Relaxed crystal structures

GaTiSbO6 (P42nm), relaxed in r2SCAN+U:
{"group": "P4_2nm", "cell": {"a": 4.601, "c": 9.073}, "sites": [["Ti", "2a", 0, 0, 0.002], ["Ga", "2a", 0, 0, 0.3337], ["Sb", "2a", 0, 0, 0.6664], ["O", "4c", 0.3033, 0.3033, 0.0004], ["O", "4c", 0.3052, 0.3052, 0.3345], ["O", "4c", 0.3055, 0.3055, 0.6653]]}
